Relaxed structures from a DFT study of an O vacancy near the interface of SiO2 on Si3N4

They can include metastable forms and reference structures, such as a clean host or a free molecule. Learned potentials proposed many of the starting structures, and made any amorphous part.

A periodic cell (H11N81O74Si97, charge +2), relaxed in r2SCAN:
263
Lattice="11.3 0 0 0 11.3 0 0.0291 0.0511 25.4063" pbc="T T T"
O 8.454 8.866 0.015
O 6.317 10.14 0.118
Si 6.907 8.63 0.238
O 10.583 10.585 0.25
N 1.83 6.489 0.336
Si 3.232 9.738 0.278
O 8.995 5.911 0.37
N 10.743 7.866 0.424
Si 9.657 2.224 0.559
O 11.139 2.877 0.725
O 5.009 5.953 0.81
N 4.21 8.382 0.807
Si 1.235 1.995 0.877
N 1.702 9.27 0.862
Si 6.128 4.813 1.066
N 3.796 11.155 1.071
N 8.364 3.088 1.231
Si 5.531 10.923 1.249
Si 3.5 3.843 1.279
Si 10.033 6.614 1.384
N 6.291 1.049 1.573
O 2.574 2.552 1.606
N 5.106 3.523 1.708
N 9.301 0.853 1.753
N 6.653 7.98 1.845
Si 10.674 11.131 1.802
Si 1.555 6.132 1.94
Si 7.816 1.586 2.006
N 11.228 5.502 1.979
N 0.727 0.901 2.109
N 2.751 4.968 2.32
N 7.135 5.27 2.419
Si 5.048 8.425 2.362
Si 1.33 9.192 2.55
Si 5.554 2.165 2.688
Si 8.074 3.875 2.725
N 11.014 9.795 2.817
N 5.222 10.07 2.779
Si 7.423 6.907 2.921
N 9.172 7.081 2.917
H 10.289 9.093 2.923
Si 3.774 11.039 2.862
N 1.496 7.543 3.064
N 7.127 2.538 3.36
Si 11.007 4.623 3.428
H 3.664 6.878 3.445
N 2.41 10.182 3.489
N 4.334 1.28 3.609
Si 0.747 1.694 3.732
N 0.899 3.43 3.711
N 9.5 3.874 3.706
N 4.436 7.484 3.686
Si 2.409 4.244 3.823
H 9.725 1.707 3.917
N 10.503 1.272 4.386
Si 9.699 6.734 4.547
N 11.19 5.991 4.645
N 6.863 7.259 4.603
N 2.441 5.668 4.722
Si 1.369 6.921 4.703
N 1.971 1.14 4.856
N 3.443 3.52 4.988
Si 3.541 1.856 5.08
Si 1.908 10.717 5.062
H 7.414 2.408 5.177
Si 5.25 7.15 5.154
N 8.539 5.533 5.256
Si 9.053 3.924 5.402
N 0.343 10.398 5.647
Si 10.302 0.304 5.726
N 8.056 2.663 5.941
N 9.277 7.795 5.853
Si 3.303 4.969 5.958
N 4.868 5.65 6.042
Si 7.823 6.841 5.984
N 1.859 7.701 6.202
N 3.079 10.144 6.223
H 10.931 4.888 6.291
N 8.933 10.696 6.272
H 5.552 10.635 6.441
N 10.232 4.212 6.599
N 5.069 8.233 6.553
N 4.18 1.524 6.672
Si 3.346 8.529 6.779
Si 9.308 9.102 6.902
Si 4.28 11.127 6.974
N 10.761 0.871 7.253
Si 0.376 10.643 7.348
N 2.264 5.169 7.365
N 7.01 6.549 7.436
Si 7.45 2.476 7.539
Si 5.794 5.259 7.461
N 6.054 3.533 7.644
Si 1.815 6.8 7.732
N 7.704 9.166 7.744
Si 7.986 10.905 7.753
N 6.794 0.862 7.922
Si 6.346 8.132 7.896
N 10.763 9.312 7.95
Si 4.656 2.541 8.087
N 1.623 0.209 8.153
Si 10.216 3.811 8.25
N 0.548 3.174 8.273
N 3.17 7.695 8.318
Si 0.513 1.489 8.404
N 8.906 2.725 8.499
Si 1.951 4.08 8.639
N 4.206 10.838 8.699
N 3.238 3.077 8.875
N 4.89 5.538 8.863
N 0.574 6.965 8.928
N 8.875 11.191 9.201
Si 5.652 0.366 9.252
Si 0.228 8.617 9.308
Si 2.59 10.972 9.448
Si 4.292 7.013 9.467
N 5.613 8.145 9.483
Si 9.375 1.498 9.622
N 10.181 4.905 9.552
H 5.232 4.965 9.628
N 5.08 1.859 9.706
N 1.691 9.539 9.869
N 11.074 1.298 9.965
H 9.324 4.905 10.09
N 1.675 4.83 10.163
Si 0.222 5.762 10.201
N 6.464 10.642 10.298
Si 3.552 2.298 10.433
N 2.394 0.996 10.672
Si 8.04 11.182 10.708
N 10.886 8.694 10.894
Si 5.854 9.142 10.876
N 8.414 1.591 11.008
N 3.829 6.491 11.042
H 8.764 7.077 11.033
Si 0.627 0.873 11.401
Si 2.895 5.015 11.371
Si 1.161 9.21 11.483
N 3.639 3.474 11.72
N 11.132 6.268 11.826
Si 9.931 7.56 11.785
O 7.034 8.748 11.947
N 4.444 9.171 11.918
Si 3.744 7.634 12.341
N 0.934 10.682 12.276
N 8.684 10.764 12.259
N 2.009 8.003 12.401
Si 9.056 1.18 12.532
N 10.764 1.609 12.609
O 2.184 5.404 12.785
O 5.566 4.734 12.948
Si 1.112 6.61 12.947
Si 7.416 9.938 13.043
N 6.063 11.06 13.044
Si 4.494 3.532 13.289
N 9.567 8.162 13.342
Si 4.587 10.239 13.337
O 3.237 11.122 13.53
O 5.37 2.229 13.601
H 10.179 8.934 13.594
O 8.006 1.638 13.702
N 4.619 7.044 13.769
Si 1.676 10.748 13.823
Si 5.974 5.947 13.945
O 7.413 6.745 13.904
Si 6.471 1.14 13.988
Si 0.091 1.898 14.166
O 1.171 3.086 14.213
O 0.776 6.88 14.513
O 0.893 0.569 14.634
O 3.567 3.739 14.641
Si 8.365 7.927 14.554
O 1.472 9.411 14.669
N 7.524 9.436 14.688
N 4.812 9.526 14.911
O 10.225 2.175 15.223
O 6.148 5.142 15.349
Si 4.471 7.898 15.275
O 6.343 0.521 15.495
Si 2.21 3.297 15.462
Si 1.476 8.011 15.471
Si 6.227 10.185 15.686
O 2.994 7.608 15.832
O 9.06 7.74 15.989
O 2.378 1.887 16.301
O 5.565 7.36 16.369
O 1.49 4.389 16.469
Si 10.207 1.975 16.829
O 10.422 5.75 16.818
Si 6.259 5.92 16.766
O 0.767 8.231 16.889
O 8.703 1.557 17.171
O 0.041 0.921 17.269
Si 9.24 6.756 17.262
O 6.021 9.962 17.286
Si 1.649 0.885 17.418
Si 0.165 4.667 17.417
O 7.754 6.081 17.378
O 1.956 10.561 17.483
O 10.588 3.332 17.585
O 5.397 5.044 17.78
Si 1.199 9.242 18.104
Si 7.915 1.766 18.56
O 7.201 3.218 18.623
O 6.779 0.672 18.707
O 4.573 2.77 18.682
O 9.638 7.487 18.666
O 11.075 9.694 18.737
Si 5.752 10.76 18.69
O 2.168 1.531 18.811
Si 5.737 3.88 18.843
O 0.528 5.161 18.898
O 4.306 0.142 18.952
O 2.088 8.378 19.181
Si 3.69 1.592 19.36
Si 9.962 8.829 19.539
O 9.003 1.477 19.712
O 8.55 9.57 19.776
O 6.014 9.801 19.974
O 5.744 4.632 20.265
O 3.79 6.506 20.268
Si 0.683 5.012 20.497
Si 2.481 7.458 20.481
O 1.798 3.856 20.693
O 3.627 1.961 20.949
O 1.26 6.473 20.95
Si 7.365 9.82 20.868
O 10.606 8.726 21.041
Si 8.95 0.974 21.246
Si 4.782 5.564 21.163
O 10.611 4.563 21.299
O 7.655 11.3 21.52
O 10.232 0.053 21.599
Si 2.923 3.232 21.693
O 2.88 8.469 21.701
O 8.966 2.387 22.049
O 3.938 4.475 22.047
O 7.279 8.673 22.015
O 5.736 6.504 22.057
Si 10.83 9.946 22.109
O 1.104 10.272 22.372
Si 10.046 3.535 22.458
Si 6.815 7.371 22.87
Si 2.188 9.216 22.937
O 11.314 2.688 22.985
O 8.102 6.455 23.267
Si 1.514 3.001 23.487
O 10.108 9.424 23.464
O 9.345 4.288 23.731
O 1.446 4.689 23.725
O 1.285 8.15 23.777
O 3.698 6.591 23.993
O 3.228 9.839 24.042
Si 8.342 5.344 24.428
N 6.158 7.773 24.413
Si 2.559 5.537 24.54
H 9.463 1.751 24.624
O 1.732 1.935 24.73
O 6.922 4.762 25.018
O 3.397 4.277 25.142
Si 4.729 7.179 25.124
Si 9.988 9.263 25.052
Si 1.094 7.991 25.362

A periodic cell (H11N81O74Si97, charge +1, net moment 1 μB), relaxed in r2SCAN:
263
Lattice="11.3 0 0 0 11.3 0 0.0291 0.0511 25.4063" pbc="T T T"
O 6.333 10.146 0.127
Si 6.913 8.632 0.245
O 10.576 10.591 0.248
N 1.838 6.497 0.338
Si 3.242 9.742 0.291
O 9.01 5.913 0.368
N 10.749 7.87 0.423
Si 9.665 2.224 0.565
O 11.147 2.881 0.718
O 5.016 5.954 0.804
N 4.222 8.387 0.816
Si 1.242 1.997 0.881
N 1.705 9.28 0.861
Si 6.136 4.818 1.067
N 3.802 11.16 1.072
N 8.37 3.09 1.221
Si 3.507 3.847 1.278
Si 5.535 10.922 1.258
Si 10.045 6.616 1.389
N 6.294 1.054 1.567
O 2.582 2.555 1.601
N 5.114 3.526 1.702
N 9.307 0.858 1.758
N 6.668 7.98 1.845
Si 10.68 11.132 1.804
Si 1.568 6.141 1.945
Si 7.817 1.59 2
N 11.241 5.505 1.976
N 0.728 0.907 2.109
N 2.759 4.971 2.316
N 7.149 5.273 2.412
Si 5.064 8.434 2.372
Si 1.338 9.2 2.553
Si 5.557 2.166 2.687
Si 8.084 3.877 2.718
N 11.019 9.797 2.815
N 5.24 10.075 2.791
Si 7.433 6.912 2.928
N 9.185 7.078 2.92
H 10.295 9.095 2.926
Si 3.787 11.034 2.866
N 1.505 7.55 3.061
N 7.134 2.543 3.353
Si 11.02 4.629 3.428
H 3.699 6.868 3.458
N 2.416 10.188 3.491
N 4.341 1.284 3.608
Si 0.752 1.698 3.741
N 0.91 3.435 3.708
N 9.51 3.88 3.696
N 4.46 7.49 3.694
Si 2.422 4.249 3.825
H 9.725 1.617 3.863
N 10.51 1.282 4.395
N 11.209 5.994 4.641
Si 9.721 6.743 4.551
N 6.891 7.245 4.603
N 2.46 5.675 4.714
Si 1.392 6.93 4.707
N 1.978 1.145 4.857
N 3.455 3.525 4.983
Si 3.547 1.862 5.083
Si 1.917 10.718 5.072
H 7.42 2.39 5.18
Si 5.275 7.168 5.17
N 8.565 5.524 5.274
Si 9.062 3.902 5.388
Si 10.313 0.307 5.738
N 0.353 10.4 5.654
N 8.064 2.653 5.938
N 9.3 7.789 5.862
Si 3.324 4.981 5.956
N 4.887 5.652 6.039
Si 7.841 6.844 5.992
N 1.88 7.708 6.196
N 3.094 10.148 6.223
H 10.941 4.891 6.275
N 8.94 10.692 6.261
H 5.567 10.673 6.423
N 5.104 8.266 6.54
N 10.225 4.236 6.592
N 4.184 1.536 6.671
Si 3.383 8.528 6.78
Si 9.324 9.107 6.905
Si 4.294 11.135 6.967
N 10.764 0.874 7.264
N 2.279 5.176 7.358
N 7.024 6.552 7.438
Si 0.385 10.652 7.357
Si 7.46 2.475 7.543
Si 5.804 5.265 7.459
N 6.07 3.538 7.643
Si 1.841 6.81 7.73
N 7.72 9.167 7.745
Si 7.999 10.908 7.749
N 6.803 0.867 7.916
Si 6.348 8.145 7.877
N 10.778 9.312 7.948
N 1.641 0.225 8.147
Si 4.666 2.548 8.083
N 0.562 3.188 8.243
Si 10.233 3.814 8.251
N 3.192 7.693 8.309
Si 0.528 1.504 8.394
N 8.922 2.729 8.493
Si 1.959 4.084 8.627
N 4.22 10.846 8.694
N 3.249 3.084 8.873
N 4.907 5.538 8.867
N 0.596 6.973 8.93
Si 5.665 0.373 9.244
N 8.891 11.191 9.192
Si 0.246 8.627 9.306
Si 2.599 10.975 9.443
N 10.196 4.913 9.547
Si 4.303 7.019 9.454
N 5.626 8.151 9.476
Si 9.4 1.491 9.608
H 5.267 4.979 9.634
N 5.092 1.866 9.703
N 1.698 9.555 9.873
N 11.095 1.317 9.964
H 9.337 4.92 10.08
N 1.687 4.832 10.158
Si 0.239 5.769 10.195
N 6.476 10.65 10.297
Si 3.562 2.302 10.425
N 2.412 0.998 10.673
Si 8.057 11.187 10.691
N 10.893 8.701 10.89
Si 5.865 9.147 10.864
N 8.433 1.594 10.995
N 3.842 6.5 11.037
H 8.777 7.075 11.034
Si 0.642 0.881 11.387
Si 2.908 5.024 11.359
Si 1.166 9.225 11.476
N 3.652 3.481 11.715
N 11.146 6.266 11.825
Si 9.95 7.562 11.774
O 7.041 8.753 11.945
N 4.457 9.18 11.915
Si 3.75 7.644 12.33
N 0.935 10.693 12.279
N 8.694 10.77 12.251
N 2.018 8.017 12.403
Si 9.067 1.185 12.518
N 10.773 1.614 12.608
O 2.201 5.414 12.779
O 5.582 4.74 12.946
Si 1.126 6.618 12.937
Si 7.426 9.948 13.031
N 6.072 11.069 13.043
Si 4.504 3.54 13.277
N 9.583 8.165 13.335
Si 4.596 10.246 13.33
O 3.247 11.128 13.53
O 5.382 2.241 13.604
H 10.179 8.956 13.568
O 8.019 1.645 13.694
N 4.628 7.052 13.765
Si 1.683 10.756 13.814
Si 5.982 5.959 13.938
O 7.425 6.751 13.907
Si 6.484 1.148 13.979
Si 0.101 1.902 14.158
O 1.176 3.097 14.214
O 0.792 6.883 14.51
Si 8.379 7.94 14.542
O 0.912 0.582 14.636
O 3.578 3.746 14.636
O 1.477 9.426 14.676
N 7.542 9.448 14.68
N 4.822 9.539 14.909
O 10.239 2.181 15.223
O 6.155 5.153 15.346
Si 4.484 7.911 15.265
O 6.36 0.532 15.492
Si 2.222 3.306 15.454
Si 1.49 8.019 15.461
Si 6.241 10.194 15.671
O 3.007 7.621 15.83
O 9.07 7.75 15.984
O 2.393 1.9 16.303
O 5.572 7.372 16.37
O 1.503 4.397 16.469
Si 10.223 1.982 16.826
O 10.43 5.756 16.816
Si 6.268 5.933 16.758
O 0.783 8.233 16.886
O 8.719 1.564 17.173
O 0.055 0.929 17.273
Si 9.248 6.766 17.253
O 6.043 9.974 17.278
Si 1.664 0.893 17.411
Si 0.177 4.674 17.412
O 7.763 6.091 17.376
O 1.969 10.568 17.484
O 10.601 3.339 17.585
O 5.412 5.053 17.778
Si 1.212 9.245 18.098
Si 7.93 1.774 18.56
O 7.217 3.227 18.626
O 6.794 0.682 18.711
O 4.59 2.777 18.683
O 9.648 7.494 18.661
O 11.089 9.698 18.733
Si 5.77 10.767 18.68
O 2.184 1.536 18.808
Si 5.752 3.89 18.841
O 4.324 0.149 18.948
O 0.538 5.168 18.895
O 2.1 8.385 19.181
Si 3.705 1.598 19.357
Si 9.976 8.833 19.535
O 9.018 1.483 19.713
O 8.565 9.575 19.776
O 6.03 9.807 19.966
O 5.758 4.642 20.262
O 3.8 6.512 20.267
Si 0.693 5.016 20.493
Si 2.491 7.466 20.482
O 1.808 3.861 20.691
O 3.638 1.967 20.947
O 1.27 6.478 20.947
Si 7.378 9.823 20.865
O 10.621 8.73 21.037
Si 8.966 0.976 21.246
Si 4.794 5.572 21.163
O 10.62 4.568 21.293
O 7.669 11.304 21.517
O 10.247 0.055 21.596
Si 2.932 3.237 21.694
O 2.889 8.472 21.704
O 8.98 2.39 22.048
O 3.951 4.479 22.041
O 7.288 8.676 22.011
O 5.747 6.512 22.054
Si 10.845 9.947 22.111
O 1.119 10.273 22.37
Si 10.057 3.542 22.458
Si 6.822 7.379 22.878
Si 2.2 9.217 22.946
O 0.029 2.698 22.979
O 8.11 6.461 23.266
Si 1.526 3.012 23.493
O 10.121 9.428 23.462
O 9.352 4.296 23.723
O 1.457 4.7 23.721
O 1.29 8.153 23.779
O 3.706 6.598 23.994
O 3.24 9.837 24.048
Si 8.351 5.351 24.43
N 6.161 7.782 24.412
Si 2.567 5.548 24.546
H 9.475 1.749 24.629
O 1.738 1.942 24.729
O 6.93 4.77 25.014
O 3.4 4.281 25.139
Si 4.735 7.191 25.131
Si 9.993 9.264 25.053
Si 1.103 8.002 25.369
O 8.486 8.909 25.398

A periodic cell (H11N81O74Si97, charge +1, net moment 1 μB), relaxed in r2SCAN:
263
Lattice="11.3 0 0 0 11.3 0 0.0291 0.0511 25.4063" pbc="T T T"
O 6.313 10.154 0.096
Si 6.895 8.639 0.235
O 10.591 10.589 0.212
O 0.022 2.821 0.29
O 9.019 5.935 0.334
Si 3.243 9.753 0.285
N 1.83 6.512 0.36
N 10.743 7.876 0.419
Si 9.683 2.234 0.48
O 4.991 5.949 0.796
N 4.212 8.398 0.806
Si 1.418 1.842 0.872
N 1.704 9.3 0.861
Si 6.142 4.848 1.088
N 3.8 11.186 1.058
N 8.486 3.157 1.225
Si 5.549 10.953 1.237
Si 3.536 3.869 1.297
Si 10.03 6.629 1.397
N 6.34 1.078 1.539
O 2.658 2.529 1.598
N 9.348 0.9 1.662
N 5.137 3.545 1.709
N 6.652 7.982 1.821
Si 10.678 11.132 1.774
Si 7.865 1.644 1.974
N 11.224 5.482 1.965
Si 1.545 6.141 1.966
N 0.713 0.933 2.086
N 2.739 4.962 2.313
N 7.166 5.303 2.403
Si 5.064 8.451 2.368
Si 1.342 9.207 2.558
Si 5.593 2.177 2.681
Si 8.129 3.929 2.747
N 11.02 9.814 2.791
N 5.255 10.1 2.759
Si 7.427 6.949 2.949
N 9.185 7.125 2.887
Si 3.806 11.049 2.867
H 10.296 9.122 2.956
N 1.486 7.555 3.067
N 7.173 2.571 3.313
Si 11.019 4.633 3.455
H 3.609 6.982 3.473
N 2.424 10.206 3.475
N 4.373 1.298 3.6
N 0.918 3.431 3.687
N 9.54 3.856 3.729
N 4.426 7.533 3.683
Si 0.754 1.709 3.767
Si 2.422 4.254 3.837
H 9.786 1.898 4.066
N 10.505 1.249 4.355
Si 9.681 6.727 4.531
N 11.188 6.002 4.625
N 6.845 7.39 4.571
N 2.442 5.681 4.714
Si 1.365 6.931 4.728
N 2.003 1.147 4.834
N 3.463 3.537 4.98
Si 3.568 1.875 5.084
N 8.458 5.56 5.092
Si 1.925 10.722 5.074
H 7.431 2.449 5.192
Si 5.261 7.226 5.157
Si 9.043 4.024 5.446
N 0.355 10.409 5.631
Si 10.308 0.31 5.734
N 9.29 7.78 5.838
N 8.081 2.703 5.94
Si 7.806 6.848 5.917
Si 3.326 5 5.959
N 4.886 5.677 6.011
N 1.867 7.706 6.209
N 3.094 10.145 6.214
N 8.941 10.687 6.25
H 10.863 5 6.377
H 5.57 10.683 6.392
N 10.183 4.297 6.645
N 5.083 8.283 6.555
N 4.189 1.537 6.667
Si 3.372 8.528 6.801
Si 9.312 9.09 6.884
Si 4.302 11.132 6.955
N 10.766 0.866 7.26
Si 0.377 10.643 7.346
N 2.287 5.171 7.361
Si 5.81 5.272 7.428
N 7.025 6.554 7.391
Si 7.48 2.482 7.54
N 6.077 3.541 7.633
Si 1.835 6.797 7.745
N 7.715 9.165 7.731
Si 8.002 10.902 7.739
N 6.808 0.865 7.905
Si 6.349 8.137 7.86
N 10.777 9.296 7.93
N 1.642 0.204 8.134
Si 4.685 2.552 8.086
Si 10.261 3.79 8.241
N 0.596 3.157 8.262
N 3.179 7.688 8.324
Si 0.537 1.492 8.398
N 8.938 2.705 8.495
Si 1.965 4.064 8.627
N 4.226 10.838 8.68
N 4.916 5.54 8.843
N 3.275 3.089 8.878
N 0.582 6.956 8.934
Si 5.674 0.364 9.233
N 8.889 11.169 9.187
Si 0.236 8.613 9.299
Si 4.308 7.01 9.448
Si 2.6 10.961 9.431
N 5.632 8.14 9.467
Si 9.404 1.469 9.603
N 10.221 4.855 9.58
H 5.28 4.973 9.602
N 5.106 1.855 9.702
N 1.692 9.546 9.869
N 11.092 1.271 9.963
H 9.361 4.853 10.11
N 1.708 4.834 10.157
Si 0.242 5.742 10.2
N 6.475 10.639 10.296
Si 3.572 2.289 10.418
N 2.419 0.984 10.662
Si 8.06 11.168 10.683
N 10.89 8.688 10.89
Si 5.869 9.133 10.854
N 8.434 1.574 10.992
N 3.864 6.486 11.038
H 8.781 7.051 11.037
Si 0.644 0.862 11.377
Si 2.921 5.013 11.355
Si 1.166 9.211 11.469
N 3.656 3.464 11.719
N 11.152 6.253 11.833
Si 9.954 7.543 11.772
O 7.038 8.735 11.944
N 4.46 9.166 11.912
N 8.695 10.75 12.249
Si 3.754 7.63 12.325
N 0.939 10.678 12.28
N 2.024 8.006 12.402
Si 9.068 1.166 12.51
N 10.773 1.595 12.607
O 2.216 5.404 12.781
Si 1.135 6.605 12.933
O 5.581 4.721 12.964
Si 7.426 9.931 13.025
N 6.073 11.053 13.046
Si 4.5 3.519 13.277
N 9.58 8.146 13.337
Si 4.595 10.234 13.319
O 3.25 11.122 13.529
O 5.38 2.224 13.614
H 10.165 8.947 13.56
O 8.021 1.629 13.691
N 4.625 7.039 13.774
Si 1.687 10.746 13.808
O 7.42 6.727 13.93
Si 6.488 1.134 13.975
Si 5.972 5.942 13.951
Si 0.096 1.885 14.152
O 1.159 3.091 14.228
O 0.802 6.869 14.511
Si 8.375 7.924 14.541
O 0.918 0.573 14.639
O 3.573 3.72 14.643
O 1.486 9.421 14.682
N 7.538 9.432 14.68
N 4.814 9.528 14.905
O 10.23 2.16 15.22
Si 4.479 7.903 15.268
O 6.13 5.14 15.369
O 6.364 0.521 15.492
Si 2.215 3.293 15.455
Si 1.492 8.01 15.455
Si 6.233 10.183 15.658
O 3.006 7.617 15.848
O 9.065 7.736 15.989
O 2.373 1.892 16.322
O 5.566 7.369 16.383
O 1.506 4.387 16.481
Si 10.202 1.974 16.818
O 10.436 5.751 16.843
Si 6.257 5.931 16.77
O 0.769 8.225 16.876
O 8.688 1.588 17.168
O 0.024 0.914 17.281
Si 9.24 6.754 17.255
O 6.014 9.973 17.27
Si 1.633 0.884 17.416
Si 0.178 4.656 17.414
O 7.758 6.074 17.383
O 1.948 10.562 17.502
O 10.592 3.328 17.582
O 5.408 5.069 17.819
Si 1.177 9.237 18.087
Si 7.899 1.77 18.554
O 6.763 0.678 18.706
O 4.548 2.778 18.684
O 7.182 3.22 18.671
O 9.632 7.477 18.672
O 11.05 9.697 18.711
Si 5.737 10.762 18.666
O 2.144 1.53 18.823
Si 5.715 3.885 18.861
O 0.554 5.115 18.914
O 4.296 0.152 18.967
O 2.034 8.364 19.193
Si 3.666 1.598 19.358
Si 9.949 8.83 19.522
O 8.994 1.455 19.7
O 8.535 9.568 19.766
O 5.993 9.79 19.947
O 5.67 4.596 20.308
O 3.732 6.49 20.274
Si 0.623 5.003 20.514
Si 2.428 7.454 20.491
O 1.674 3.807 20.824
Si 7.338 9.801 20.845
O 3.597 1.994 20.956
O 1.215 6.453 20.976
O 10.602 8.74 21.022
Si 8.911 0.95 21.228
Si 4.731 5.572 21.18
O 10.522 4.564 21.275
O 7.62 11.281 21.504
O 10.203 0.062 21.616
Si 2.892 3.247 21.715
O 2.845 8.461 21.705
O 8.877 2.38 22.017
O 7.254 8.655 21.988
O 3.853 4.512 22.089
O 5.695 6.51 22.054
Si 10.817 9.947 22.107
Si 9.932 3.541 22.412
O 1.089 10.278 22.372
Si 6.786 7.37 22.869
Si 2.175 9.224 22.949
O 11.212 2.671 22.96
O 8.071 6.44 23.24
O 10.096 9.408 23.448
O 9.312 4.288 23.716
O 1.279 8.156 23.789
O 1.348 4.655 23.864
Si 0.994 3.06 24.041
O 3.672 6.58 24
O 3.223 9.848 24.038
Si 8.322 5.364 24.434
N 6.138 7.78 24.401
H 9.406 1.792 24.551
Si 2.548 5.544 24.597
O 1.865 1.821 24.679
O 6.917 4.769 25.025
Si 9.983 9.256 25.043
O 3.372 4.264 25.15
Si 4.713 7.195 25.132
Si 1.097 8.019 25.382
O 8.47 8.92 25.382
